Relaxed surfaces of CoNiSn3 (P-3m1)

Miller indices refer to the conventional cell with roughly a = 4.1 Å, c = 12.5 Å. A slab's termination, or an adsorbate's site, needn't be the most stable one. Unless it was free, the lattice is the bulk crystal's, which may come from another functional.

A (0001) slab (2 Co, 2 Ni and 6 Sn atoms), relaxed in RPBE:
10
Lattice="4.2052 0 0 -2.1026 3.6418 0 0 0 25.2381" pbc="T T F"
Sn 0 2.428 7.262
Ni 2.103 1.214 8.186
Sn 0 0 9.482
Co 2.103 1.214 10.707
Sn 0 2.428 11.71
Sn 2.103 1.214 13.528
Co 0 2.428 14.531
Sn 0 0 15.756
Ni 0 2.428 17.052
Sn 2.103 1.214 17.976

A (0001) slab with H added as an adsorbate (6 Co, 1 H, 6 Ni and 18 Sn atoms), relaxed in RPBE with the first 21 atoms held:
31
Lattice="0 7.2837 0 -6.3078 3.6418 0 0 0 25.2381" pbc="T T F"
Sn -4.205 2.428 6.012
Sn 0 2.428 6.012
Sn -2.103 6.07 6.012
Ni -2.103 1.214 6.936
Ni -4.205 4.856 6.936
Ni 0 4.856 6.936
Sn 0 0 8.232
Sn -2.103 3.642 8.232
Sn -4.205 7.284 8.232
Co -2.103 1.214 9.457
Co -4.205 4.856 9.457
Co 0 4.856 9.457
Sn -4.205 2.428 10.46
Sn 0 2.428 10.46
Sn -2.103 6.07 10.46
Sn -2.103 1.214 12.278
Sn -4.205 4.856 12.278
Sn 0 4.856 12.278
Co -4.205 2.428 13.281
Co 0 2.428 13.281
Co -2.103 6.07 13.281
Sn 0 0.032 14.475
Sn -2.076 3.625 14.477
Sn -4.232 7.267 14.477
Ni -2.103 6.064 15.764
Ni -4.204 9.706 15.764
Ni 0 2.428 15.862
Sn -4.134 4.808 16.732
Sn 0 4.944 16.74
Sn -2.174 8.45 16.732
H 0 2.513 17.388
